Relaxed structures from a DFT study of an adlayer of CO on Si-terminated PtSi(011) (axes b < a < c)

They can include metastable forms and reference structures, such as a clean host or a free molecule. Learned potentials proposed many of the starting structures, and made any amorphous part.

A slab (COPt48Si48), relaxed in rev-vdW-DF2 with the first 48 atoms held:
98
Lattice="13.2958 0 0 -5.9615 11.8844 0 0 0 25" pbc="T T F"
Si 6.135 1.099 6
Si 12.101 1.52 6
Si 1.321 4.07 6
Si 7.286 4.491 6
Si -3.494 7.041 6
Si 2.472 7.462 6
Si 4.988 10.012 6
Si -2.342 10.433 6
Pt 3.877 0.831 6.859
Pt 8.06 2.352 6.859
Pt -0.938 3.802 6.859
Pt 3.245 5.323 6.859
Pt 7.544 6.773 6.859
Pt -1.569 8.294 6.859
Pt 2.729 9.744 6.859
Pt 6.912 11.265 6.859
Pt 10.164 0.376 7.21
Pt 1.167 1.826 7.21
Pt 5.35 3.347 7.21
Pt 9.648 4.797 7.21
Pt 0.535 6.318 7.21
Pt 4.834 7.768 7.21
Pt -4.279 9.289 7.21
Pt 0.019 10.739 7.21
Si 7.906 0.108 8.069
Si 10.422 2.658 8.069
Si 3.091 3.079 8.069
Si 5.607 5.629 8.069
Si -1.723 6.051 8.069
Si 0.793 8.601 8.069
Si 6.758 9.022 8.069
Si -4.021 11.572 8.069
Si 4.608 0.151 9.099
Si 7.124 2.701 9.099
Si -0.206 3.122 9.099
Si 2.31 5.672 9.099
Si 8.275 6.093 9.099
Si -2.505 8.643 9.099
Si 3.461 9.065 9.099
Si 5.977 11.615 9.099
Pt 0.567 0.984 9.958
Pt 4.866 2.433 9.958
Pt 9.049 3.955 9.958
Pt 0.051 5.405 9.958
Pt 4.234 6.926 9.958
Pt 8.533 8.376 9.958
Pt -0.58 9.897 9.958
Pt 3.719 11.347 9.958
Pt 6.956 0.474 10.268
Pt 11.178 1.968 10.264
Pt 2.137 3.442 10.26
Pt 6.357 4.933 10.252
Pt -2.673 6.409 10.258
Pt 1.551 7.913 10.264
Pt 5.797 9.384 10.27
Pt -3.27 10.882 10.281
Si 2.848 1.305 11.127
Si 8.949 1.639 11.118
Si -1.966 4.269 11.123
Si 4.125 4.612 11.12
Si 6.509 7.231 11.097
Si -0.678 7.579 11.121
Si 1.699 10.213 11.122
Si 7.776 10.581 11.101
Si -0.42 1.249 12.29
Si 5.543 1.648 12.29
Si 8.07 4.191 12.285
Si 0.733 4.622 12.294
Si 3.25 7.163 12.297
Si 9.244 7.569 12.27
Si -1.559 10.138 12.283
Si 4.394 10.56 12.273
Pt 10.547 0.983 13.045
Pt 1.565 2.438 13.047
Pt 5.746 3.957 13.027
Pt 0.925 6.931 13.049
Pt -3.89 9.895 13.033
Pt 0.414 11.344 13.046
Pt 10.039 5.397 13.06
Pt 5.21 8.372 13.086
Pt 3.597 0.425 13.2
Pt 7.847 1.9 13.2
Pt -1.229 3.405 13.206
Pt 3.038 4.872 13.209
Pt 7.256 6.372 13.197
Pt -1.77 7.845 13.208
Pt 2.45 9.348 13.202
Pt 6.695 10.861 13.211
Si 7.484 8.692 13.97
Si 1.317 0.184 14.154
Si 3.839 2.724 14.186
Si 9.787 3.138 14.169
Si -0.975 5.691 14.174
Si 4.976 6.103 14.164
Si 0.169 9.093 14.166
Si 2.685 11.637 14.17
C 7.926 8.525 15.749
O 8.188 8.418 16.866

A slab (COPt48Si48), relaxed in rev-vdW-DF2 with the first 48 atoms held:
98
Lattice="13.2958 0 0 -5.9615 11.8844 0 0 0 25" pbc="T T F"
Si 6.135 1.099 6
Si 12.101 1.52 6
Si 1.321 4.07 6
Si 7.286 4.491 6
Si -3.494 7.041 6
Si 2.472 7.462 6
Si 4.988 10.012 6
Si -2.342 10.433 6
Pt 3.877 0.831 6.859
Pt 8.06 2.352 6.859
Pt -0.938 3.802 6.859
Pt 3.245 5.323 6.859
Pt 7.544 6.773 6.859
Pt -1.569 8.294 6.859
Pt 2.729 9.744 6.859
Pt 6.912 11.265 6.859
Pt 10.164 0.376 7.21
Pt 1.167 1.826 7.21
Pt 5.35 3.347 7.21
Pt 9.648 4.797 7.21
Pt 0.535 6.318 7.21
Pt 4.834 7.768 7.21
Pt -4.279 9.289 7.21
Pt 0.019 10.739 7.21
Si 7.906 0.108 8.069
Si 10.422 2.658 8.069
Si 3.091 3.079 8.069
Si 5.607 5.629 8.069
Si -1.723 6.051 8.069
Si 0.793 8.601 8.069
Si 6.758 9.022 8.069
Si -4.021 11.572 8.069
Si 4.608 0.151 9.099
Si 7.124 2.701 9.099
Si -0.206 3.122 9.099
Si 2.31 5.672 9.099
Si 8.275 6.093 9.099
Si -2.505 8.643 9.099
Si 3.461 9.065 9.099
Si 5.977 11.615 9.099
Pt 0.567 0.984 9.958
Pt 4.866 2.433 9.958
Pt 9.049 3.955 9.958
Pt 0.051 5.405 9.958
Pt 4.234 6.926 9.958
Pt 8.533 8.376 9.958
Pt -0.58 9.897 9.958
Pt 3.719 11.347 9.958
Pt 6.95 0.475 10.264
Pt 11.168 1.97 10.258
Pt 2.138 3.442 10.281
Pt 6.359 4.939 10.26
Pt -2.678 6.42 10.264
Pt 1.545 7.916 10.268
Pt 5.8 9.38 10.252
Pt -3.267 10.874 10.27
Si 2.877 1.296 11.101
Si 8.938 1.643 11.123
Si -1.977 4.277 11.121
Si 4.13 4.616 11.128
Si 6.514 7.24 11.12
Si -0.688 7.584 11.122
Si 1.693 10.219 11.118
Si 7.785 10.546 11.098
Si -0.473 1.258 12.27
Si 5.546 1.67 12.29
Si 8.044 4.213 12.294
Si 0.706 4.637 12.283
Si 3.229 7.179 12.29
Si 9.186 7.602 12.297
Si -1.586 10.148 12.273
Si 4.37 10.578 12.285
Pt 1.534 2.445 13.033
Pt 5.719 3.978 13.047
Pt 10.021 5.42 13.049
Pt 0.9 6.941 13.046
Pt 5.201 8.395 13.028
Pt 0.39 11.354 13.045
Pt 10.526 0.994 13.06
Pt -3.907 9.896 13.086
Pt 3.614 0.454 13.21
Pt 7.836 1.914 13.206
Pt -1.249 3.421 13.209
Pt 3.008 4.891 13.201
Pt 7.234 6.386 13.209
Pt -1.798 7.866 13.202
Pt 2.421 9.351 13.2
Pt 6.684 10.828 13.198
Si 1.32 0.188 13.97
Si 3.815 2.744 14.155
Si 9.765 3.166 14.174
Si -1.003 5.714 14.167
Si 4.955 6.138 14.185
Si 7.466 8.67 14.164
Si 0.143 9.103 14.169
Si 2.658 11.64 14.169
C 0.999 0.512 15.753
O 0.804 0.701 16.872

A slab (COPt48Si48), relaxed in rev-vdW-DF2 with the first 48 atoms held:
98
Lattice="13.2958 0 0 -5.9615 11.8844 0 0 0 25" pbc="T T F"
Si 6.135 1.099 6
Si 12.101 1.52 6
Si 1.321 4.07 6
Si 7.286 4.491 6
Si -3.494 7.041 6
Si 2.472 7.462 6
Si 4.988 10.012 6
Si -2.342 10.433 6
Pt 3.877 0.831 6.859
Pt 8.06 2.352 6.859
Pt -0.938 3.802 6.859
Pt 3.245 5.323 6.859
Pt 7.544 6.773 6.859
Pt -1.569 8.294 6.859
Pt 2.729 9.744 6.859
Pt 6.912 11.265 6.859
Pt 10.164 0.376 7.21
Pt 1.167 1.826 7.21
Pt 5.35 3.347 7.21
Pt 9.648 4.797 7.21
Pt 0.535 6.318 7.21
Pt 4.834 7.768 7.21
Pt -4.279 9.289 7.21
Pt 0.019 10.739 7.21
Si 7.906 0.108 8.069
Si 10.422 2.658 8.069
Si 3.091 3.079 8.069
Si 5.607 5.629 8.069
Si -1.723 6.051 8.069
Si 0.793 8.601 8.069
Si 6.758 9.022 8.069
Si -4.021 11.572 8.069
Si 4.608 0.151 9.099
Si 7.124 2.701 9.099
Si -0.206 3.122 9.099
Si 2.31 5.672 9.099
Si 8.275 6.093 9.099
Si -2.505 8.643 9.099
Si 3.461 9.065 9.099
Si 5.977 11.615 9.099
Pt 0.567 0.984 9.958
Pt 4.866 2.433 9.958
Pt 9.049 3.955 9.958
Pt 0.051 5.405 9.958
Pt 4.234 6.926 9.958
Pt 8.533 8.376 9.958
Pt -0.58 9.897 9.958
Pt 3.719 11.347 9.958
Pt 11.181 1.971 10.246
Pt 6.961 0.473 10.263
Pt 2.141 3.448 10.27
Pt 6.362 4.939 10.251
Pt -2.67 6.419 10.268
Pt 1.55 7.91 10.264
Pt 5.811 9.389 10.27
Pt -3.291 10.888 10.274
Si 2.849 1.301 11.109
Si 8.946 1.649 11.114
Si -1.959 4.269 11.116
Si 4.137 4.608 11.126
Si 6.536 7.238 11.109
Si -0.675 7.578 11.124
Si 1.702 10.21 11.122
Si 7.767 10.567 11.225
Si -0.395 1.206 12.302
Si 5.565 1.663 12.277
Si 8.075 4.189 12.29
Si 0.74 4.611 12.294
Si 3.244 7.16 12.293
Si 9.24 7.587 12.26
Si -1.557 10.132 12.28
Si 4.421 10.524 12.257
Pt 10.556 0.976 12.96
Pt 1.583 2.42 13.041
Pt 5.745 3.968 13.033
Pt 10.059 5.396 13.042
Pt 0.922 6.922 13.046
Pt 5.252 8.338 12.993
Pt 0.424 11.346 13.036
Pt -3.883 9.899 13.068
Pt 3.644 0.424 13.166
Pt 7.852 1.908 13.207
Pt -1.216 3.387 13.19
Pt 3.041 4.871 13.211
Pt 7.29 6.358 13.185
Pt -1.769 7.852 13.209
Pt 2.455 9.331 13.194
Pt 6.723 10.813 13.485
Si 4.996 6.121 14.148
Si 2.686 11.63 14.126
Si 1.471 0.238 14.237
Si 3.861 2.726 14.191
Si 9.805 3.136 14.155
Si -0.979 5.684 14.166
Si 7.67 8.541 14.233
Si 0.181 9.095 14.167
C 6.015 10.998 15.3
O 5.648 11.092 16.381

A slab (COPt48Si48), relaxed in rev-vdW-DF2 with the first 48 atoms held:
98
Lattice="13.2958 0 0 -5.9615 11.8844 0 0 0 25" pbc="T T F"
Si 6.135 1.099 6
Si 12.101 1.52 6
Si 1.321 4.07 6
Si 7.286 4.491 6
Si -3.494 7.041 6
Si 2.472 7.462 6
Si 4.988 10.012 6
Si -2.342 10.433 6
Pt 3.877 0.831 6.859
Pt 8.06 2.352 6.859
Pt -0.938 3.802 6.859
Pt 3.245 5.323 6.859
Pt 7.544 6.773 6.859
Pt -1.569 8.294 6.859
Pt 2.729 9.744 6.859
Pt 6.912 11.265 6.859
Pt 10.164 0.376 7.21
Pt 1.167 1.826 7.21
Pt 5.35 3.347 7.21
Pt 9.648 4.797 7.21
Pt 0.535 6.318 7.21
Pt 4.834 7.768 7.21
Pt -4.279 9.289 7.21
Pt 0.019 10.739 7.21
Si 7.906 0.108 8.069
Si 10.422 2.658 8.069
Si 3.091 3.079 8.069
Si 5.607 5.629 8.069
Si -1.723 6.051 8.069
Si 0.793 8.601 8.069
Si 6.758 9.022 8.069
Si -4.021 11.572 8.069
Si 4.608 0.151 9.099
Si 7.124 2.701 9.099
Si -0.206 3.122 9.099
Si 2.31 5.672 9.099
Si 8.275 6.093 9.099
Si -2.505 8.643 9.099
Si 3.461 9.065 9.099
Si 5.977 11.615 9.099
Pt 0.567 0.984 9.958
Pt 4.866 2.433 9.958
Pt 9.049 3.955 9.958
Pt 0.051 5.405 9.958
Pt 4.234 6.926 9.958
Pt 8.533 8.376 9.958
Pt -0.58 9.897 9.958
Pt 3.719 11.347 9.958
Pt 6.964 0.504 10.238
Pt 11.162 1.968 10.247
Pt 2.139 3.447 10.268
Pt 6.358 4.937 10.265
Pt -2.676 6.414 10.268
Pt 1.535 7.907 10.272
Pt 5.803 9.387 10.257
Pt -3.276 10.87 10.263
Si 1.769 10.212 11.044
Si 2.838 1.302 11.105
Si -1.969 4.266 11.118
Si 4.13 4.612 11.127
Si 6.518 7.242 11.114
Si 7.786 10.547 11.113
Si 8.956 1.618 11.19
Si -0.694 7.572 11.157
Si -0.417 1.232 12.285
Si 5.515 1.66 12.257
Si 8.047 4.123 12.323
Si 0.717 4.644 12.293
Si 3.226 7.142 12.275
Si 9.209 7.558 12.296
Si -1.678 10.103 12.273
Si 4.353 10.59 12.375
Pt 0.308 11.315 12.768
Pt 10.611 0.996 13.017
Pt 10.019 5.371 13.049
Pt 5.219 8.358 13.009
Pt 1.527 2.45 13.06
Pt 5.725 3.926 13.052
Pt 0.88 6.924 13.092
Pt 2.442 9.32 13.128
Pt -3.947 9.866 13.063
Pt 3.521 0.427 13.18
Pt -1.21 3.434 13.21
Pt 3.021 4.875 13.208
Pt 7.245 6.331 13.186
Pt 6.69 10.803 13.196
Pt 7.862 1.799 13.299
Pt -1.79 7.865 13.271
Si 9.801 3.058 14.119
Si 4.969 6.109 14.147
Si 1.263 0.175 14.166
Si 3.806 2.702 14.157
Si -1.002 5.695 14.179
Si 7.452 8.627 14.156
Si 0.229 9.199 14.152
Si 2.037 11.4 14.437
C 0.78 10.395 15.745
O 0.485 10.458 16.886

A slab (C4O4Pt48Si48), relaxed in rev-vdW-DF2 with the first 48 atoms held:
104
Lattice="13.2958 0 0 -5.9615 11.8844 0 0 0 25" pbc="T T F"
Si 6.135 1.099 6
Si 12.101 1.52 6
Si 1.321 4.07 6
Si 7.286 4.491 6
Si -3.494 7.041 6
Si 2.472 7.462 6
Si 4.988 10.012 6
Si -2.342 10.433 6
Pt 3.877 0.831 6.859
Pt 8.06 2.352 6.859
Pt -0.938 3.802 6.859
Pt 3.245 5.323 6.859
Pt 7.544 6.773 6.859
Pt -1.569 8.294 6.859
Pt 2.729 9.744 6.859
Pt 6.912 11.265 6.859
Pt 10.164 0.376 7.21
Pt 1.167 1.826 7.21
Pt 5.35 3.347 7.21
Pt 9.648 4.797 7.21
Pt 0.535 6.318 7.21
Pt 4.834 7.768 7.21
Pt -4.279 9.289 7.21
Pt 0.019 10.739 7.21
Si 7.906 0.108 8.069
Si 10.422 2.658 8.069
Si 3.091 3.079 8.069
Si 5.607 5.629 8.069
Si -1.723 6.051 8.069
Si 0.793 8.601 8.069
Si 6.758 9.022 8.069
Si -4.021 11.572 8.069
Si 4.608 0.151 9.099
Si 7.124 2.701 9.099
Si -0.206 3.122 9.099
Si 2.31 5.672 9.099
Si 8.275 6.093 9.099
Si -2.505 8.643 9.099
Si 3.461 9.065 9.099
Si 5.977 11.615 9.099
Pt 0.567 0.984 9.958
Pt 4.866 2.433 9.958
Pt 9.049 3.955 9.958
Pt 0.051 5.405 9.958
Pt 4.234 6.926 9.958
Pt 8.533 8.376 9.958
Pt -0.58 9.897 9.958
Pt 3.719 11.347 9.958
Pt 6.954 0.475 10.267
Pt 11.176 1.972 10.267
Pt 2.119 3.423 10.267
Pt 6.35 4.915 10.267
Pt -2.675 6.417 10.267
Pt 1.547 7.914 10.267
Pt 5.787 9.365 10.268
Pt -3.279 10.857 10.267
Si 2.883 1.281 11.068
Si 8.948 1.635 11.13
Si -1.977 4.275 11.13
Si 4.093 4.636 11.068
Si 6.55 7.223 11.068
Si -0.68 7.578 11.13
Si 1.69 10.217 11.13
Si 7.761 10.579 11.068
Si -0.459 1.276 12.277
Si 5.588 1.647 12.277
Si 8.093 4.192 12.283
Si 0.692 4.657 12.283
Si 3.208 7.218 12.277
Si 9.255 7.59 12.277
Si -1.535 10.134 12.283
Si 4.36 10.599 12.283
Pt 10.535 1.007 13.067
Pt 1.531 2.462 13.05
Pt 5.755 3.958 13.05
Pt 10.047 5.411 13.068
Pt 0.906 6.95 13.067
Pt 5.199 8.404 13.051
Pt -3.874 9.901 13.05
Pt 0.418 11.354 13.068
Pt 3.634 0.45 13.185
Pt 7.86 1.92 13.225
Pt -1.235 3.429 13.225
Pt 3.014 4.936 13.185
Pt 7.301 6.392 13.185
Pt -1.769 7.862 13.225
Pt 2.433 9.372 13.224
Pt 6.681 10.878 13.185
Si 1.344 0.191 13.973
Si 3.809 2.772 13.972
Si 5.011 6.133 13.973
Si 7.476 8.714 13.973
Si 9.784 3.17 14.214
Si -0.98 5.71 14.214
Si 0.155 9.113 14.214
Si 2.688 11.652 14.214
C 1.096 0.421 15.783
C 4.132 2.651 15.781
C 4.762 6.358 15.783
C 7.801 8.593 15.781
O 0.956 0.532 16.924
O 4.3 2.574 16.921
O 4.622 6.464 16.925
O 7.971 8.515 16.921

A slab (C4O4Pt48Si48), relaxed in rev-vdW-DF2 with the first 48 atoms held:
104
Lattice="13.2958 0 0 -5.9615 11.8844 0 0 0 25" pbc="T T F"
Si 6.135 1.099 6
Si 12.101 1.52 6
Si 1.321 4.07 6
Si 7.286 4.491 6
Si -3.494 7.041 6
Si 2.472 7.462 6
Si 4.988 10.012 6
Si -2.342 10.433 6
Pt 3.877 0.831 6.859
Pt 8.06 2.352 6.859
Pt -0.938 3.802 6.859
Pt 3.245 5.323 6.859
Pt 7.544 6.773 6.859
Pt -1.569 8.294 6.859
Pt 2.729 9.744 6.859
Pt 6.912 11.265 6.859
Pt 10.164 0.376 7.21
Pt 1.167 1.826 7.21
Pt 5.35 3.347 7.21
Pt 9.648 4.797 7.21
Pt 0.535 6.318 7.21
Pt 4.834 7.768 7.21
Pt -4.279 9.289 7.21
Pt 0.019 10.739 7.21
Si 7.906 0.108 8.069
Si 10.422 2.658 8.069
Si 3.091 3.079 8.069
Si 5.607 5.629 8.069
Si -1.723 6.051 8.069
Si 0.793 8.601 8.069
Si 6.758 9.022 8.069
Si -4.021 11.572 8.069
Si 4.608 0.151 9.099
Si 7.124 2.701 9.099
Si -0.206 3.122 9.099
Si 2.31 5.672 9.099
Si 8.275 6.093 9.099
Si -2.505 8.643 9.099
Si 3.461 9.065 9.099
Si 5.977 11.615 9.099
Pt 0.567 0.984 9.958
Pt 4.866 2.433 9.958
Pt 9.049 3.955 9.958
Pt 0.051 5.405 9.958
Pt 4.234 6.926 9.958
Pt 8.533 8.376 9.958
Pt -0.58 9.897 9.958
Pt 3.719 11.347 9.958
Pt 6.954 0.469 10.258
Pt 11.178 1.965 10.254
Pt 2.128 3.419 10.251
Pt 6.36 4.924 10.273
Pt -2.68 6.406 10.27
Pt 1.546 7.911 10.281
Pt 5.793 9.374 10.282
Pt -3.274 10.861 10.257
Si 2.854 1.278 11.099
Si 8.949 1.633 11.126
Si -1.972 4.256 11.107
Si 4.101 4.631 11.066
Si 6.547 7.23 11.072
Si -0.699 7.604 11.103
Si 1.697 10.219 11.133
Si 7.777 10.581 11.102
Si -0.386 1.242 12.291
Si 5.599 1.642 12.286
Si 8.119 4.171 12.295
Si 0.752 4.617 12.263
Si 3.236 7.208 12.282
Si 9.262 7.575 12.254
Si -1.523 10.153 12.29
Si 4.388 10.585 12.281
Pt 10.585 0.991 13.029
Pt 5.78 3.957 13.05
Pt 0.925 6.943 13.048
Pt -3.861 9.9 13.017
Pt 1.569 2.445 13.081
Pt 10.057 5.397 13.092
Pt 5.212 8.397 13.056
Pt 0.436 11.356 13.063
Pt 3.612 0.435 13.201
Pt 7.886 1.897 13.23
Pt -1.205 3.404 13.208
Pt 3.041 4.926 13.193
Pt 7.315 6.38 13.177
Pt -1.765 7.892 13.22
Pt 2.451 9.367 13.218
Pt 6.707 10.869 13.216
Si 3.842 2.766 13.97
Si -0.976 5.722 13.997
Si 5.034 6.126 13.991
Si 7.499 8.697 13.958
Si 1.336 0.17 14.159
Si 9.815 3.139 14.19
Si 0.177 9.113 14.199
Si 2.726 11.649 14.221
C 7.949 8.556 15.738
C 4.237 2.619 15.761
C -0.494 5.535 15.758
C 4.749 6.371 15.789
O 4.468 2.53 16.888
O -0.201 5.413 16.867
O 4.58 6.508 16.924
O 8.221 8.444 16.853

A slab (C4O4Pt48Si48), relaxed in rev-vdW-DF2 with the first 48 atoms held:
104
Lattice="13.2958 0 0 -5.9615 11.8844 0 0 0 25" pbc="T T F"
Si 6.135 1.099 6
Si 12.101 1.52 6
Si 1.321 4.07 6
Si 7.286 4.491 6
Si -3.494 7.041 6
Si 2.472 7.462 6
Si 4.988 10.012 6
Si -2.342 10.433 6
Pt 3.877 0.831 6.859
Pt 8.06 2.352 6.859
Pt -0.938 3.802 6.859
Pt 3.245 5.323 6.859
Pt 7.544 6.773 6.859
Pt -1.569 8.294 6.859
Pt 2.729 9.744 6.859
Pt 6.912 11.265 6.859
Pt 10.164 0.376 7.21
Pt 1.167 1.826 7.21
Pt 5.35 3.347 7.21
Pt 9.648 4.797 7.21
Pt 0.535 6.318 7.21
Pt 4.834 7.768 7.21
Pt -4.279 9.289 7.21
Pt 0.019 10.739 7.21
Si 7.906 0.108 8.069
Si 10.422 2.658 8.069
Si 3.091 3.079 8.069
Si 5.607 5.629 8.069
Si -1.723 6.051 8.069
Si 0.793 8.601 8.069
Si 6.758 9.022 8.069
Si -4.021 11.572 8.069
Si 4.608 0.151 9.099
Si 7.124 2.701 9.099
Si -0.206 3.122 9.099
Si 2.31 5.672 9.099
Si 8.275 6.093 9.099
Si -2.505 8.643 9.099
Si 3.461 9.065 9.099
Si 5.977 11.615 9.099
Pt 0.567 0.984 9.958
Pt 4.866 2.433 9.958
Pt 9.049 3.955 9.958
Pt 0.051 5.405 9.958
Pt 4.234 6.926 9.958
Pt 8.533 8.376 9.958
Pt -0.58 9.897 9.958
Pt 3.719 11.347 9.958
Pt 6.954 0.475 10.267
Pt 11.176 1.971 10.267
Pt 2.119 3.423 10.266
Pt 6.349 4.914 10.269
Pt -2.675 6.417 10.267
Pt 1.547 7.914 10.267
Pt 5.786 9.365 10.266
Pt -3.28 10.857 10.269
Si 2.882 1.282 11.067
Si 8.948 1.636 11.131
Si -1.977 4.275 11.13
Si 4.093 4.636 11.069
Si 6.549 7.224 11.067
Si -0.681 7.578 11.131
Si 1.69 10.217 11.13
Si 7.76 10.579 11.069
Si -0.459 1.278 12.277
Si 5.587 1.647 12.277
Si 8.091 4.192 12.284
Si 0.692 4.659 12.283
Si 3.208 7.22 12.277
Si 9.254 7.589 12.277
Si -1.537 10.134 12.284
Si 4.359 10.601 12.283
Pt 1.532 2.466 13.046
Pt 5.199 8.408 13.046
Pt 10.535 1.009 13.068
Pt 5.752 3.956 13.055
Pt 10.046 5.411 13.067
Pt 0.906 6.951 13.068
Pt -3.877 9.898 13.056
Pt 0.417 11.353 13.067
Pt 3.632 0.449 13.184
Pt 7.859 1.92 13.225
Pt -1.235 3.43 13.224
Pt 3.014 4.939 13.186
Pt 7.299 6.391 13.184
Pt -1.77 7.862 13.225
Pt 2.432 9.373 13.224
Pt 6.681 10.881 13.186
Si 1.343 0.194 13.973
Si 3.807 2.772 13.973
Si 5.011 6.136 13.973
Si 7.474 8.713 13.973
Si 9.784 3.171 14.214
Si -0.98 5.711 14.213
Si 0.155 9.113 14.214
Si 2.687 11.653 14.213
C 1.088 0.487 15.773
C 4.074 2.63 15.79
C 4.76 6.425 15.774
C 7.733 8.569 15.79
O 0.942 0.647 16.907
O 4.197 2.535 16.934
O 4.618 6.582 16.909
O 7.851 8.472 16.935

A slab (C4O4Pt48Si48), relaxed in rev-vdW-DF2 with the first 48 atoms held:
104
Lattice="13.2958 0 0 -5.9615 11.8844 0 0 0 25" pbc="T T F"
Si 6.135 1.099 6
Si 12.101 1.52 6
Si 1.321 4.07 6
Si 7.286 4.491 6
Si -3.494 7.041 6
Si 2.472 7.462 6
Si 4.988 10.012 6
Si -2.342 10.433 6
Pt 3.877 0.831 6.859
Pt 8.06 2.352 6.859
Pt -0.938 3.802 6.859
Pt 3.245 5.323 6.859
Pt 7.544 6.773 6.859
Pt -1.569 8.294 6.859
Pt 2.729 9.744 6.859
Pt 6.912 11.265 6.859
Pt 10.164 0.376 7.21
Pt 1.167 1.826 7.21
Pt 5.35 3.347 7.21
Pt 9.648 4.797 7.21
Pt 0.535 6.318 7.21
Pt 4.834 7.768 7.21
Pt -4.279 9.289 7.21
Pt 0.019 10.739 7.21
Si 7.906 0.108 8.069
Si 10.422 2.658 8.069
Si 3.091 3.079 8.069
Si 5.607 5.629 8.069
Si -1.723 6.051 8.069
Si 0.793 8.601 8.069
Si 6.758 9.022 8.069
Si -4.021 11.572 8.069
Si 4.608 0.151 9.099
Si 7.124 2.701 9.099
Si -0.206 3.122 9.099
Si 2.31 5.672 9.099
Si 8.275 6.093 9.099
Si -2.505 8.643 9.099
Si 3.461 9.065 9.099
Si 5.977 11.615 9.099
Pt 0.567 0.984 9.958
Pt 4.866 2.433 9.958
Pt 9.049 3.955 9.958
Pt 0.051 5.405 9.958
Pt 4.234 6.926 9.958
Pt 8.533 8.376 9.958
Pt -0.58 9.897 9.958
Pt 3.719 11.347 9.958
Pt 1.54 7.907 10.249
Pt 6.946 0.478 10.274
Pt 11.167 1.97 10.282
Pt 2.127 3.426 10.261
Pt 6.355 4.92 10.255
Pt -2.681 6.414 10.255
Pt 5.796 9.364 10.268
Pt -3.268 10.867 10.28
Si 2.886 1.292 11.106
Si 8.921 1.667 11.11
Si -1.975 4.281 11.129
Si 4.116 4.604 11.095
Si 6.554 7.218 11.07
Si -0.69 7.581 11.129
Si 1.684 10.208 11.106
Si 7.775 10.576 11.073
Si -0.451 1.271 12.267
Si 5.552 1.68 12.277
Si 8.087 4.222 12.285
Si 0.706 4.655 12.287
Si 3.229 7.202 12.278
Si 9.265 7.596 12.291
Si -1.537 10.137 12.291
Si 4.385 10.579 12.266
Pt 10.534 1.011 13.044
Pt 1.544 2.463 13.016
Pt 0.931 6.944 13.041
Pt 5.748 3.97 13.073
Pt 10.061 5.418 13.067
Pt 5.212 8.403 13.052
Pt -3.863 9.903 13.057
Pt 0.394 11.37 13.081
Pt 3.64 0.465 13.22
Pt 7.84 1.974 13.222
Pt -1.227 3.424 13.21
Pt 3.028 4.896 13.197
Pt 7.305 6.401 13.195
Pt -1.75 7.856 13.234
Pt 2.425 9.368 13.217
Pt 6.686 10.872 13.186
Si 1.346 0.194 13.964
Si 5.013 6.135 13.97
Si 7.488 8.72 13.994
Si 2.661 11.686 13.996
Si 3.823 2.749 14.15
Si 9.79 3.179 14.196
Si -0.961 5.709 14.221
Si 0.159 9.112 14.204
C 4.677 6.462 15.749
C 3.195 11.465 15.737
C 1.03 0.495 15.752
C 7.796 8.611 15.802
O 3.506 11.335 16.841
O 0.813 0.672 16.871
O 4.484 6.644 16.873
O 7.973 8.531 16.941
